Relaxed surfaces of HfTi7 (P-6m2)

Miller indices refer to the conventional cell with roughly a = 5.9 Å, c = 4.7 Å. A slab's termination, or an adsorbate's site, needn't be the most stable one. Unless it was free, the lattice is the bulk crystal's, which may come from another functional.

A (0001) slab (2 Hf and 14 Ti atoms), relaxed in r2SCAN with the first 8 atoms held:
16
Lattice="5.9495 0 0 -2.9748 5.1524 0 0 0 22.0293" pbc="T T F"
Hf 0 0 9.843
Ti -1.478 2.582 9.843
Ti 1.478 2.582 9.843
Ti 0 5.141 9.843
Ti 2.975 1.717 12.186
Ti 0 1.757 12.186
Ti -1.453 4.274 12.186
Ti 1.453 4.274 12.186
Ti 0 1.816 7.632
Ti -1.402 4.244 7.632
Ti 1.402 4.244 7.632
Ti 2.975 1.717 7.741
Ti 2.975 0.031 14.328
Ti 1.515 2.56 14.328
Ti 4.435 2.56 14.328
Hf 0 0 14.496

A (0001) slab (2 Hf and 14 Ti atoms), relaxed in r2SCAN with the first 8 atoms held:
16
Lattice="5.9495 0 0 -2.9748 5.1524 0 0 0 22.0293" pbc="T T F"
Ti 0 1.816 6.382
Ti -1.402 4.244 6.382
Ti 1.402 4.244 6.382
Ti 2.975 1.717 6.491
Hf 0 0 8.593
Ti -1.478 2.582 8.593
Ti 1.478 2.582 8.593
Ti 0 5.141 8.593
Ti 2.975 1.717 10.97
Ti 0 1.693 11.099
Ti -1.508 4.306 11.099
Ti 1.508 4.306 11.099
Ti 2.975 0.06 13.164
Ti 1.539 2.546 13.164
Ti 4.41 2.546 13.164
Hf 0 0 13.491

A (0001) slab (2 Hf and 14 Ti atoms), relaxed in r2SCAN with the first 8 atoms held:
16
Lattice="5.9495 0 0 -2.9748 5.1524 0 0 0 22.0293" pbc="T T F"
Hf 0 0 6.283
Ti 2.975 0.031 6.451
Ti 1.515 2.56 6.451
Ti 4.435 2.56 6.451
Ti 2.975 1.717 8.593
Ti 0 1.757 8.593
Ti -1.453 4.274 8.593
Ti 1.453 4.274 8.593
Ti -1.46 2.592 11.041
Ti 1.46 2.592 11.041
Ti 0 5.121 11.041
Hf 0 0 11.107
Ti 2.975 1.717 13.114
Ti 0 1.829 13.273
Ti -1.391 4.238 13.273
Ti 1.391 4.238 13.273

A (0001) slab with Cl added as an adsorbate (1 Cl, 6 Hf and 42 Ti atoms), relaxed in r2SCAN with the first 24 atoms held:
49
Lattice="0 10.3048 0 -8.9243 5.1524 0 0 0 22.0293" pbc="T T F"
Hf 0 0 6.283
Hf -2.975 5.152 6.283
Hf -5.95 10.305 6.283
Ti -4.435 2.56 6.451
Ti -1.515 2.56 6.451
Ti -5.95 5.184 6.451
Ti 0 5.184 6.451
Ti -7.41 7.713 6.451
Ti -4.489 7.713 6.451
Ti -1.46 7.713 6.451
Ti -2.975 10.336 6.451
Ti -7.464 12.865 6.451
Ti -2.975 1.717 8.593
Ti 0 1.757 8.593
Ti -7.403 4.274 8.593
Ti -4.496 4.274 8.593
Ti -1.453 4.274 8.593
Ti -5.95 6.87 8.593
Ti -2.975 6.909 8.593
Ti 0 6.87 8.593
Ti -7.471 9.426 8.593
Ti -4.428 9.426 8.593
Ti -1.521 9.426 8.593
Ti -5.95 12.062 8.593
Ti -4.48 2.61 11.036
Ti -1.47 2.611 11.04
Ti -5.95 5.107 11.002
Ti -1.505 7.763 11.04
Ti -8.918 10.264 11.028
Ti -2.981 10.264 11.028
Ti -7.419 12.915 11.036
Hf -8.919 5.176 11.086
Hf -2.98 5.176 11.086
Ti -7.457 7.765 11.104
Ti -4.442 7.765 11.104
Hf -5.95 10.314 11.11
Ti -8.914 12 13.115
Ti -2.985 12 13.115
Ti -5.95 6.767 13.164
Ti -0.061 1.815 13.267
Ti -7.341 4.278 13.262
Ti -4.558 4.278 13.262
Ti -1.401 4.277 13.261
Ti -2.914 6.968 13.267
Ti -1.574 9.429 13.261
Ti -7.545 9.456 13.318
Ti -4.354 9.456 13.318
Ti -5.95 12.155 13.253
Cl -5.95 8.52 14.998

A (0001) slab with Cl added as an adsorbate (1 Cl, 6 Hf and 42 Ti atoms), relaxed in r2SCAN with the first 24 atoms held:
49
Lattice="0 10.3048 0 -8.9243 5.1524 0 0 0 22.0293" pbc="T T F"
Ti 0 1.816 6.382
Ti -7.351 4.244 6.382
Ti -4.548 4.244 6.382
Ti -1.402 4.244 6.382
Ti -2.975 6.969 6.382
Ti -7.523 9.397 6.382
Ti -4.376 9.397 6.382
Ti -1.573 9.397 6.382
Ti -5.95 12.121 6.382
Ti -2.975 1.717 6.491
Ti -5.95 6.87 6.491
Ti 0 6.87 6.491
Hf 0 0 8.593
Ti -4.472 2.582 8.593
Ti -1.478 2.582 8.593
Ti -5.95 5.141 8.593
Ti 0 5.141 8.593
Hf -2.975 5.152 8.593
Ti -7.447 7.734 8.593
Ti -4.452 7.734 8.593
Ti -1.497 7.734 8.593
Hf -5.95 10.305 8.593
Ti -2.975 10.294 8.593
Ti -7.427 12.887 8.593
Ti -2.96 1.726 10.964
Ti -5.964 6.878 10.964
Ti 0 6.853 10.964
Ti 0 1.707 11.137
Ti -4.455 4.304 11.08
Ti -1.497 4.299 11.137
Ti -2.98 6.859 11.08
Ti -1.475 9.447 11.08
Ti -7.427 9.452 11.137
Ti -4.469 9.457 11.08
Ti -5.944 12.011 11.08
Ti -7.449 14.599 11.08
Ti -1.568 2.53 13.217
Ti -4.399 2.555 13.156
Ti -5.963 5.218 13.156
Ti 0 5.245 13.217
Ti -7.356 7.682 13.217
Ti -4.525 7.707 13.156
Ti -1.438 7.685 13.156
Ti -2.962 10.37 13.156
Ti -7.487 12.837 13.156
Hf -3.026 5.182 13.448
Hf 0 10.246 13.448
Hf -5.898 10.334 13.448
Cl 0 3.435 14.982

A (0001) slab with Cl added as an adsorbate (1 Cl, 6 Hf and 42 Ti atoms), relaxed in r2SCAN with the first 24 atoms held:
49
Lattice="0 10.3048 0 -8.9243 5.1524 0 0 0 22.0293" pbc="T T F"
Hf 0 0 6.283
Hf -2.975 5.152 6.283
Hf -5.95 10.305 6.283
Ti -4.435 2.56 6.451
Ti -1.515 2.56 6.451
Ti -5.95 5.184 6.451
Ti 0 5.184 6.451
Ti -7.41 7.713 6.451
Ti -4.489 7.713 6.451
Ti -1.46 7.713 6.451
Ti -2.975 10.336 6.451
Ti -7.464 12.865 6.451
Ti -2.975 1.717 8.593
Ti 0 1.757 8.593
Ti -7.403 4.274 8.593
Ti -4.496 4.274 8.593
Ti -1.453 4.274 8.593
Ti -5.95 6.87 8.593
Ti -2.975 6.909 8.593
Ti 0 6.87 8.593
Ti -7.471 9.426 8.593
Ti -4.428 9.426 8.593
Ti -1.521 9.426 8.593
Ti -5.95 12.062 8.593
Ti -4.513 2.618 11.04
Ti -1.439 2.623 11.048
Ti -5.929 5.093 11.048
Ti -0.016 5.087 11.048
Ti -7.444 7.733 11
Ti -4.401 7.74 11.048
Ti -1.549 7.752 11.04
Ti -2.97 10.295 11.006
Ti -7.426 12.882 11.006
Hf -2.969 5.149 11.12
Hf -8.921 5.152 11.117
Hf -5.947 10.302 11.117
Ti -2.981 1.723 13.065
Ti -5.955 6.873 13.069
Ti -0.008 6.873 13.065
Ti -8.907 7.008 13.257
Ti -7.548 9.363 13.257
Ti -4.329 9.382 13.257
Ti -1.605 9.387 13.26
Ti -5.957 12.154 13.26
Ti -7.315 14.515 13.257
Ti -4.487 4.252 13.39
Ti -1.45 4.272 13.401
Ti -2.951 6.912 13.39
Cl -2.994 5.163 15.187

A (0001) slab with OH added as an adsorbate (1 H, 6 Hf, 1 O and 42 Ti atoms), relaxed in r2SCAN with the first 24 atoms held:
50
Lattice="0 10.3048 0 -8.9243 5.1524 0 0 0 22.0293" pbc="T T F"
Hf 0 0 6.283
Hf -2.975 5.152 6.283
Hf -5.95 10.305 6.283
Ti -4.435 2.56 6.451
Ti -1.515 2.56 6.451
Ti -5.95 5.184 6.451
Ti 0 5.184 6.451
Ti -7.41 7.713 6.451
Ti -4.489 7.713 6.451
Ti -1.46 7.713 6.451
Ti -2.975 10.336 6.451
Ti -7.464 12.865 6.451
Ti -2.975 1.717 8.593
Ti 0 1.757 8.593
Ti -7.403 4.274 8.593
Ti -4.496 4.274 8.593
Ti -1.453 4.274 8.593
Ti -5.95 6.87 8.593
Ti -2.975 6.909 8.593
Ti 0 6.87 8.593
Ti -7.471 9.426 8.593
Ti -4.428 9.426 8.593
Ti -1.521 9.426 8.593
Ti -5.95 12.062 8.593
Ti -7.435 7.738 11.032
Ti -4.436 7.766 11.034
Ti -1.514 7.765 11.034
Ti -2.975 10.28 11.028
Ti -7.44 12.89 11.032
Ti -4.48 2.61 11.087
Ti -1.469 2.61 11.086
Ti -5.933 5.094 11.054
Ti -0.016 5.094 11.054
Hf -8.921 5.158 11.079
Hf -2.975 5.161 11.1
Hf -5.953 10.31 11.079
Ti -5.912 6.846 13.122
Ti -0.037 6.845 13.123
Ti -8.872 6.96 13.232
Ti -2.975 7.005 13.245
Ti -2.975 11.993 13.188
Ti -6.002 12.113 13.231
Ti -7.336 4.239 13.26
Ti -4.501 4.26 13.343
Ti -1.449 4.26 13.342
Ti -7.538 9.392 13.26
Ti -4.376 9.442 13.268
Ti -1.574 9.443 13.268
O -2.975 3.386 14.468
H -2.972 3.262 15.425

A (0001) slab with OH added as an adsorbate (1 H, 6 Hf, 1 O and 42 Ti atoms), relaxed in r2SCAN with the first 24 atoms held:
50
Lattice="0 10.3048 0 -8.9243 5.1524 0 0 0 22.0293" pbc="T T F"
Ti 0 1.816 6.382
Ti -7.351 4.244 6.382
Ti -4.548 4.244 6.382
Ti -1.402 4.244 6.382
Ti -2.975 6.969 6.382
Ti -7.523 9.397 6.382
Ti -4.376 9.397 6.382
Ti -1.573 9.397 6.382
Ti -5.95 12.121 6.382
Ti -2.975 1.717 6.491
Ti -5.95 6.87 6.491
Ti 0 6.87 6.491
Hf 0 0 8.593
Ti -4.472 2.582 8.593
Ti -1.478 2.582 8.593
Ti -5.95 5.141 8.593
Ti 0 5.141 8.593
Hf -2.975 5.152 8.593
Ti -7.447 7.734 8.593
Ti -4.452 7.734 8.593
Ti -1.497 7.734 8.593
Hf -5.95 10.305 8.593
Ti -2.975 10.294 8.593
Ti -7.427 12.887 8.593
Ti -2.897 1.672 11.01
Ti -6.004 6.818 10.967
Ti -8.905 12.093 10.966
Ti -0.019 1.805 11.122
Ti -1.564 4.298 11.078
Ti -4.423 4.359 11.079
Ti -2.936 6.801 11.079
Ti -7.358 9.447 11.083
Ti -1.574 9.419 11.121
Ti -4.503 9.511 11.076
Ti -5.986 11.956 11.077
Ti -7.349 14.546 11.071
Ti -4.471 2.582 13.086
Ti -0.023 5.15 13.101
Ti -4.473 7.748 13.098
Ti -5.916 5.22 13.201
Ti -1.439 7.624 13.178
Ti -7.324 7.737 13.182
Ti -7.478 12.815 13.201
Ti -1.574 2.621 13.259
Ti -3.057 10.356 13.259
Hf -8.893 15.438 13.317
Hf -2.975 5.146 13.573
Hf -5.944 10.306 13.571
O -1.573 11.212 14.488
H -1.675 0.968 15.445

A (0001) slab with OH added as an adsorbate (1 H, 6 Hf, 1 O and 42 Ti atoms), relaxed in r2SCAN with the first 24 atoms held:
50
Lattice="0 10.3048 0 -8.9243 5.1524 0 0 0 22.0293" pbc="T T F"
Ti 0 1.816 6.382
Ti -7.351 4.244 6.382
Ti -4.548 4.244 6.382
Ti -1.402 4.244 6.382
Ti -2.975 6.969 6.382
Ti -7.523 9.397 6.382
Ti -4.376 9.397 6.382
Ti -1.573 9.397 6.382
Ti -5.95 12.121 6.382
Ti -2.975 1.717 6.491
Ti -5.95 6.87 6.491
Ti 0 6.87 6.491
Hf 0 0 8.593
Ti -4.472 2.582 8.593
Ti -1.478 2.582 8.593
Ti -5.95 5.141 8.593
Ti 0 5.141 8.593
Hf -2.975 5.152 8.593
Ti -7.447 7.734 8.593
Ti -4.452 7.734 8.593
Ti -1.497 7.734 8.593
Hf -5.95 10.305 8.593
Ti -2.975 10.294 8.593
Ti -7.427 12.887 8.593
Ti -3.006 1.736 10.995
Ti -5.95 6.834 10.995
Ti -8.893 12.04 10.995
Ti -0.021 1.72 11.069
Ti -7.442 4.296 11.13
Ti -4.457 4.296 11.13
Ti -1.475 4.31 11.069
Ti -2.954 6.873 11.069
Ti -7.429 9.427 11.069
Ti -4.47 9.427 11.069
Ti -1.5 9.463 11.069
Ti -5.95 12.017 11.13
Ti -4.448 2.568 13.249
Ti -1.562 2.576 13.163
Ti -5.95 5.169 13.249
Ti -7.399 7.664 13.163
Ti -4.5 7.664 13.163
Ti -1.412 7.728 13.163
Ti -8.887 10.37 13.163
Ti -3.012 10.37 13.163
Ti -7.451 12.873 13.249
Hf -0.068 0.039 13.398
Hf -2.907 5.192 13.398
Hf -5.95 10.226 13.398
O -5.95 3.435 14.446
H -5.95 3.435 15.41

A (20-21) slab (4 Hf and 28 Ti atoms), relaxed in r2SCAN with the first 16 atoms held:
32
Lattice="5.9495 0 0 2.9748 10.6953 0 0 0 22.1933" pbc="T T F"
Ti 2.975 0.395 6.336
Ti 4.471 5.67 6.422
Ti 7.428 5.67 6.422
Ti 5.95 0.339 6.457
Hf 5.95 8.135 6.672
Ti 1.463 2.773 6.758
Ti 4.487 2.773 6.758
Ti 2.975 8.1 6.816
Ti 2.975 4.524 8.508
Ti 5.95 4.505 8.542
Ti 4.428 9.843 8.559
Ti 7.471 9.843 8.559
Hf 2.975 1.624 8.918
Ti 5.95 1.619 8.928
Ti 4.452 6.975 8.913
Ti 7.447 6.975 8.913
Ti 1.435 3.218 10.841
Ti 4.515 3.218 10.841
Ti 2.975 8.607 10.849
Ti 5.95 8.565 10.786
Ti 1.479 0.31 11.211
Ti 4.47 0.31 11.211
Hf 2.975 5.667 11.208
Ti 5.95 5.68 11.228
Ti 2.975 2.102 12.885
Ti 5.95 2.099 12.951
Ti 4.476 7.462 12.968
Ti 7.423 7.462 12.968
Ti 5.95 9.85 13.271
Ti 1.453 4.465 13.352
Ti 4.497 4.465 13.352
Hf 2.975 9.859 13.513

A (20-21) slab with Cl added as an adsorbate (1 Cl, 8 Hf and 56 Ti atoms), relaxed in r2SCAN with the first 32 atoms held:
65
Lattice="2.9748 10.6953 0 -11.899 0 0 0 0 22.1933" pbc="T T F"
Hf -8.924 9.896 6.244
Hf -2.975 9.896 6.244
Ti -10.447 4.511 6.369
Ti -7.401 4.511 6.369
Ti -4.498 4.511 6.369
Ti -1.452 4.511 6.369
Ti -5.95 9.904 6.427
Ti 0 9.904 6.427
Ti -8.924 2.149 6.82
Ti -5.95 2.143 6.77
Ti -2.975 2.149 6.82
Ti 0 2.143 6.77
Ti -7.419 7.503 6.752
Ti -4.48 7.503 6.752
Ti -1.469 7.503 6.752
Ti 1.469 7.503 6.752
Ti -10.421 0.386 8.522
Ti -7.427 0.386 8.522
Ti -4.472 0.386 8.522
Ti -1.478 0.386 8.522
Hf -8.924 5.731 8.517
Ti -5.95 5.726 8.508
Hf -2.975 5.731 8.517
Ti 0 5.726 8.508
Ti -10.446 3.255 8.876
Ti -7.403 3.255 8.876
Ti -4.496 3.255 8.876
Ti -1.453 3.255 8.876
Ti -8.924 8.631 8.928
Ti -5.95 8.612 8.894
Ti -2.975 8.631 8.928
Ti 0 8.612 8.894
Ti -5.951 1.64 10.796
Hf -8.912 1.689 10.806
Hf -2.986 1.692 10.806
Ti 0.002 1.657 10.803
Ti -7.419 7.025 10.844
Ti -4.479 7.014 10.842
Ti -1.477 7.029 10.839
Ti 1.477 7.039 10.841
Ti -5.951 4.549 11.078
Ti 0.001 4.555 11.146
Ti -7.469 9.886 11.185
Ti -4.431 9.867 11.173
Ti -1.506 9.882 11.183
Ti 1.503 9.9 11.195
Ti -8.921 4.613 11.26
Ti -2.979 4.611 11.261
Ti -8.928 8.149 12.909
Ti -2.97 8.138 12.904
Ti -10.422 2.833 12.962
Ti -4.466 2.809 13.05
Ti -1.472 2.827 12.961
Ti -7.438 2.817 13.05
Hf -5.946 8.203 13.087
Hf -0.003 8.178 13.096
Ti -5.962 0.361 13.233
Ti 0.008 0.387 13.271
Ti -7.364 5.694 13.324
Ti -4.54 5.686 13.324
Ti -1.486 5.71 13.311
Ti 1.487 5.717 13.309
Ti -2.992 0.447 13.382
Ti -8.91 0.463 13.392
Cl -5.952 4.103 14.816

A (20-21) slab with Cl added as an adsorbate (1 Cl, 8 Hf and 56 Ti atoms), relaxed in r2SCAN with the first 32 atoms held:
65
Lattice="2.9748 10.6953 0 -11.899 0 0 0 0 22.1933" pbc="T T F"
Ti -8.924 0.395 6.336
Ti -2.975 0.395 6.336
Ti -7.428 5.67 6.422
Ti -4.471 5.67 6.422
Ti -1.479 5.67 6.422
Ti 1.479 5.67 6.422
Ti -5.95 0.339 6.457
Ti 0 0.339 6.457
Hf -5.95 8.135 6.672
Hf 0 8.135 6.672
Ti -10.436 2.773 6.758
Ti -7.412 2.773 6.758
Ti -4.487 2.773 6.758
Ti -1.463 2.773 6.758
Ti -8.924 8.1 6.816
Ti -2.975 8.1 6.816
Ti -8.924 4.524 8.508
Ti -5.95 4.505 8.542
Ti -2.975 4.524 8.508
Ti 0 4.505 8.542
Ti -7.471 9.843 8.559
Ti -4.428 9.843 8.559
Ti -1.521 9.843 8.559
Ti 1.521 9.843 8.559
Hf -8.924 1.624 8.918
Ti -5.95 1.619 8.928
Hf -2.975 1.624 8.918
Ti 0 1.619 8.928
Ti -7.447 6.975 8.913
Ti -4.452 6.975 8.913
Ti -1.497 6.975 8.913
Ti 1.497 6.975 8.913
Ti -10.461 3.22 10.84
Ti -7.387 3.218 10.838
Ti -8.929 8.604 10.843
Ti -5.96 8.563 10.786
Ti -2.971 8.599 10.84
Ti 0.009 8.555 10.776
Ti -4.514 3.2 10.875
Ti -1.433 3.199 10.876
Ti -10.42 0.311 11.205
Ti -7.434 0.302 11.205
Ti -4.455 0.303 11.216
Ti -1.494 0.31 11.217
Hf -8.922 5.672 11.196
Ti -5.948 5.68 11.214
Hf -2.973 5.657 11.234
Ti 0.002 5.676 11.214
Ti -2.979 2.032 12.891
Ti -8.923 2.09 12.859
Ti -6.011 2.09 12.933
Ti 0.068 2.09 12.942
Ti 1.47 7.44 12.963
Ti -7.412 7.452 12.963
Ti -4.496 7.474 12.95
Ti -1.465 7.462 12.952
Ti 0.004 9.845 13.24
Ti -7.419 4.469 13.35
Ti -5.957 9.859 13.278
Ti -10.423 4.467 13.354
Ti -4.571 4.516 13.385
Ti -1.372 4.515 13.384
Hf -8.928 9.845 13.514
Hf -2.973 9.862 13.513
Cl -2.97 3.612 15.001

A (20-21) slab with Cl added as an adsorbate (1 Cl, 8 Hf and 56 Ti atoms), relaxed in r2SCAN with the first 32 atoms held:
65
Lattice="2.9748 10.6953 0 -11.899 0 0 0 0 22.1933" pbc="T T F"
Ti -8.924 0.395 6.336
Ti -2.975 0.395 6.336
Ti -7.428 5.67 6.422
Ti -4.471 5.67 6.422
Ti -1.479 5.67 6.422
Ti 1.479 5.67 6.422
Ti -5.95 0.339 6.457
Ti 0 0.339 6.457
Hf -5.95 8.135 6.672
Hf 0 8.135 6.672
Ti -10.436 2.773 6.758
Ti -7.412 2.773 6.758
Ti -4.487 2.773 6.758
Ti -1.463 2.773 6.758
Ti -8.924 8.1 6.816
Ti -2.975 8.1 6.816
Ti -8.924 4.524 8.508
Ti -5.95 4.505 8.542
Ti -2.975 4.524 8.508
Ti 0 4.505 8.542
Ti -7.471 9.843 8.559
Ti -4.428 9.843 8.559
Ti -1.521 9.843 8.559
Ti 1.521 9.843 8.559
Hf -8.924 1.624 8.918
Ti -5.95 1.619 8.928
Hf -2.975 1.624 8.918
Ti 0 1.619 8.928
Ti -7.447 6.975 8.913
Ti -4.452 6.975 8.913
Ti -1.497 6.975 8.913
Ti 1.497 6.975 8.913
Ti -7.387 3.21 10.842
Ti -4.508 3.221 10.842
Ti -5.954 8.554 10.789
Ti 0.004 8.577 10.792
Ti -10.465 3.218 10.855
Ti -1.438 3.228 10.854
Ti -8.94 8.599 10.862
Ti -2.958 8.604 10.865
Ti 0.002 5.672 11.127
Ti -10.414 0.307 11.216
Ti -7.432 0.292 11.213
Ti -4.467 0.318 11.207
Ti -1.483 0.33 11.209
Hf -8.927 5.669 11.223
Ti -5.95 5.67 11.236
Hf -2.971 5.678 11.225
Ti -8.915 2.082 12.879
Ti -5.946 2.112 12.947
Ti -2.984 2.098 12.88
Ti -0.004 2.096 12.967
Ti -7.45 7.457 12.981
Ti -4.449 7.471 12.981
Ti -1.494 7.471 13.064
Ti 1.495 7.458 13.063
Ti 0.005 9.864 13.244
Ti -7.424 4.456 13.35
Ti -5.952 9.841 13.264
Ti -10.504 4.494 13.362
Ti -4.474 4.466 13.355
Ti -1.391 4.502 13.363
Hf -8.932 9.858 13.529
Hf -2.964 9.877 13.533
Cl 0.001 6.119 14.836

A (20-21) slab with OH added as an adsorbate (1 H, 8 Hf, 1 O and 56 Ti atoms), relaxed in r2SCAN with the first 32 atoms held:
66
Lattice="2.9748 10.6953 0 -11.899 0 0 0 0 22.1933" pbc="T T F"
Hf -8.924 9.896 6.244
Hf -2.975 9.896 6.244
Ti -10.447 4.511 6.369
Ti -7.401 4.511 6.369
Ti -4.498 4.511 6.369
Ti -1.452 4.511 6.369
Ti -5.95 9.904 6.427
Ti 0 9.904 6.427
Ti -8.924 2.149 6.82
Ti -5.95 2.143 6.77
Ti -2.975 2.149 6.82
Ti 0 2.143 6.77
Ti -7.419 7.503 6.752
Ti -4.48 7.503 6.752
Ti -1.469 7.503 6.752
Ti 1.469 7.503 6.752
Ti -10.421 0.386 8.522
Ti -7.427 0.386 8.522
Ti -4.472 0.386 8.522
Ti -1.478 0.386 8.522
Hf -8.924 5.731 8.517
Ti -5.95 5.726 8.508
Hf -2.975 5.731 8.517
Ti 0 5.726 8.508
Ti -10.446 3.255 8.876
Ti -7.403 3.255 8.876
Ti -4.496 3.255 8.876
Ti -1.453 3.255 8.876
Ti -8.924 8.631 8.928
Ti -5.95 8.612 8.894
Ti -2.975 8.631 8.928
Ti 0 8.612 8.894
Ti -5.941 1.646 10.84
Ti -0.004 1.636 10.796
Hf -8.923 1.722 10.83
Hf -2.975 1.682 10.78
Ti -7.43 7.041 10.84
Ti -4.486 7.044 10.84
Ti -1.456 7.028 10.835
Ti 1.471 7.046 10.833
Ti -5.96 4.532 11.12
Ti 0.009 4.533 11.126
Ti -2.97 4.641 11.229
Ti -7.449 9.881 11.18
Ti -4.459 9.893 11.229
Ti -1.507 9.865 11.174
Ti 1.502 9.88 11.187
Ti -8.911 4.65 11.268
Ti -10.563 2.84 12.921
Ti -4.464 2.843 12.905
Ti -1.45 2.838 12.901
Ti -2.959 8.111 12.901
Ti -8.928 8.158 12.909
Ti -7.315 2.872 12.968
Hf -5.959 8.18 13.102
Hf -0.015 8.207 13.102
Ti -5.9 0.335 13.323
Ti -0.016 0.389 13.295
Ti -7.387 5.693 13.286
Ti -4.504 5.683 13.298
Ti -1.444 5.692 13.305
Ti 1.448 5.725 13.3
Ti -8.983 0.41 13.363
Ti -2.985 0.456 13.361
O -7.442 1.241 14.384
H -7.402 1.432 15.33

A (20-21) slab with OH added as an adsorbate (1 H, 8 Hf, 1 O and 56 Ti atoms), relaxed in r2SCAN with the first 32 atoms held:
66
Lattice="2.9748 10.6953 0 -11.899 0 0 0 0 22.1933" pbc="T T F"
Ti -8.924 0.395 6.336
Ti -2.975 0.395 6.336
Ti -7.428 5.67 6.422
Ti -4.471 5.67 6.422
Ti -1.479 5.67 6.422
Ti 1.479 5.67 6.422
Ti -5.95 0.339 6.457
Ti 0 0.339 6.457
Hf -5.95 8.135 6.672
Hf 0 8.135 6.672
Ti -10.436 2.773 6.758
Ti -7.412 2.773 6.758
Ti -4.487 2.773 6.758
Ti -1.463 2.773 6.758
Ti -8.924 8.1 6.816
Ti -2.975 8.1 6.816
Ti -8.924 4.524 8.508
Ti -5.95 4.505 8.542
Ti -2.975 4.524 8.508
Ti 0 4.505 8.542
Ti -7.471 9.843 8.559
Ti -4.428 9.843 8.559
Ti -1.521 9.843 8.559
Ti 1.521 9.843 8.559
Hf -8.924 1.624 8.918
Ti -5.95 1.619 8.928
Hf -2.975 1.624 8.918
Ti 0 1.619 8.928
Ti -7.447 6.975 8.913
Ti -4.452 6.975 8.913
Ti -1.497 6.975 8.913
Ti 1.497 6.975 8.913
Ti -4.51 3.224 10.832
Ti -1.44 3.225 10.832
Ti -8.92 8.602 10.847
Ti -5.941 8.553 10.783
Ti -2.979 8.6 10.847
Ti -0.008 8.561 10.786
Ti -10.463 3.208 10.874
Ti -7.385 3.207 10.875
Ti -10.398 0.299 11.208
Ti -7.447 0.305 11.208
Ti -4.472 0.306 11.2
Ti -1.481 0.301 11.201
Hf -8.925 5.671 11.225
Ti -5.947 5.682 11.218
Hf -2.975 5.677 11.204
Ti -0.003 5.687 11.22
Ti -8.928 2.043 12.908
Ti -5.881 2.087 12.92
Ti -2.973 2.091 12.85
Ti -0.067 2.091 12.915
Ti -4.476 7.441 12.972
Ti -7.418 7.461 12.961
Ti -1.463 7.457 12.972
Ti 1.457 7.476 12.96
Ti -5.945 9.857 13.241
Ti -0.005 9.864 13.274
Ti -10.481 4.502 13.376
Ti -7.367 4.498 13.376
Ti -4.486 4.46 13.355
Ti -1.464 4.464 13.354
Hf -8.916 9.873 13.515
Hf -2.983 9.858 13.514
O -8.925 3.659 14.405
H -8.928 3.397 15.335

A (20-21) slab with OH added as an adsorbate (1 H, 8 Hf, 1 O and 56 Ti atoms), relaxed in r2SCAN with the first 32 atoms held:
66
Lattice="2.9748 10.6953 0 -11.899 0 0 0 0 22.1933" pbc="T T F"
Hf -8.924 9.896 6.244
Hf -2.975 9.896 6.244
Ti -10.447 4.511 6.369
Ti -7.401 4.511 6.369
Ti -4.498 4.511 6.369
Ti -1.452 4.511 6.369
Ti -5.95 9.904 6.427
Ti 0 9.904 6.427
Ti -8.924 2.149 6.82
Ti -5.95 2.143 6.77
Ti -2.975 2.149 6.82
Ti 0 2.143 6.77
Ti -7.419 7.503 6.752
Ti -4.48 7.503 6.752
Ti -1.469 7.503 6.752
Ti 1.469 7.503 6.752
Ti -10.421 0.386 8.522
Ti -7.427 0.386 8.522
Ti -4.472 0.386 8.522
Ti -1.478 0.386 8.522
Hf -8.924 5.731 8.517
Ti -5.95 5.726 8.508
Hf -2.975 5.731 8.517
Ti 0 5.726 8.508
Ti -10.446 3.255 8.876
Ti -7.403 3.255 8.876
Ti -4.496 3.255 8.876
Ti -1.453 3.255 8.876
Ti -8.924 8.631 8.928
Ti -5.95 8.612 8.894
Ti -2.975 8.631 8.928
Ti 0 8.612 8.894
Hf -8.915 1.689 10.792
Ti -5.951 1.677 10.794
Hf -2.983 1.653 10.812
Ti 0.003 1.67 10.792
Ti -7.428 7.047 10.837
Ti -4.465 7.042 10.838
Ti -1.476 7.03 10.883
Ti 1.473 7.034 10.884
Ti -5.954 4.571 11.141
Ti -1.554 9.873 11.149
Ti 1.549 9.88 11.15
Ti -8.915 4.596 11.222
Ti -2.982 4.58 11.207
Ti 0.007 4.557 11.191
Ti -7.447 9.908 11.19
Ti -4.453 9.9 11.187
Ti -8.898 8.164 12.898
Ti -3.004 8.171 12.904
Ti -10.392 2.814 12.951
Ti -7.444 2.846 12.96
Ti -1.51 2.821 12.952
Ti -4.445 2.857 12.962
Hf -5.949 8.194 13.068
Hf 0.002 8.272 13.081
Ti -5.908 0.39 13.236
Ti -0.047 0.369 13.243
Ti -7.427 5.713 13.297
Ti -4.464 5.716 13.297
Ti -1.53 5.662 13.337
Ti 1.523 5.661 13.343
Ti -8.913 0.444 13.378
Ti -2.986 0.492 13.47
O -0.006 6.472 14.463
H -0.007 6.586 15.423

A (30-31) slab (6 Hf and 42 Ti atoms), relaxed in r2SCAN with the first 24 atoms held:
48
Lattice="5.9495 0 0 2.9748 14.973 0 0 0 23.8692" pbc="T T F"
Hf 5.95 0.023 6.234
Ti 4.409 12.478 6.349
Ti 7.49 12.478 6.349
Ti 5.95 14.695 6.464
Ti 5.95 7.218 7.121
Ti 2.975 7.182 7.245
Ti 4.433 9.641 7.161
Ti 7.466 9.641 7.161
Hf 5.95 4.337 7.834
Ti 1.491 1.835 7.987
Ti 4.459 1.835 7.987
Ti 2.975 4.358 7.987
Ti 5.95 11.694 8.537
Ti 2.975 11.574 8.671
Ti 4.411 14.087 8.663
Ti 7.488 14.087 8.663
Ti 1.521 6.298 9.494
Ti 4.428 6.298 9.494
Ti 2.975 8.796 9.486
Hf 5.95 8.8 9.475
Ti 2.975 1.032 10.244
Ti 5.95 1.018 10.281
Ti 1.497 3.515 10.276
Ti 4.452 3.515 10.276
Ti 2.975 13.152 11.049
Hf 5.95 13.154 11.051
Ti 4.426 10.649 11.164
Ti 7.473 10.649 11.164
Ti 2.975 5.398 11.927
Ti 5.95 5.375 11.861
Ti 4.452 7.856 11.955
Ti 7.447 7.856 11.955
Ti 1.402 0.085 12.673
Ti 4.548 0.085 12.673
Ti 5.95 2.596 12.742
Hf 2.975 2.516 12.755
Ti 5.95 9.818 13.394
Ti 2.975 9.852 13.439
Ti 4.435 12.343 13.401
Ti 7.464 12.343 13.401
Ti 5.95 6.98 14.129
Ti 1.503 4.566 14.195
Ti 4.446 4.566 14.195
Hf 2.975 7.027 14.384
Ti 5.95 14.435 14.852
Ti 1.43 1.666 15.039
Ti 4.52 1.666 15.039
Ti 2.975 14.258 15.01
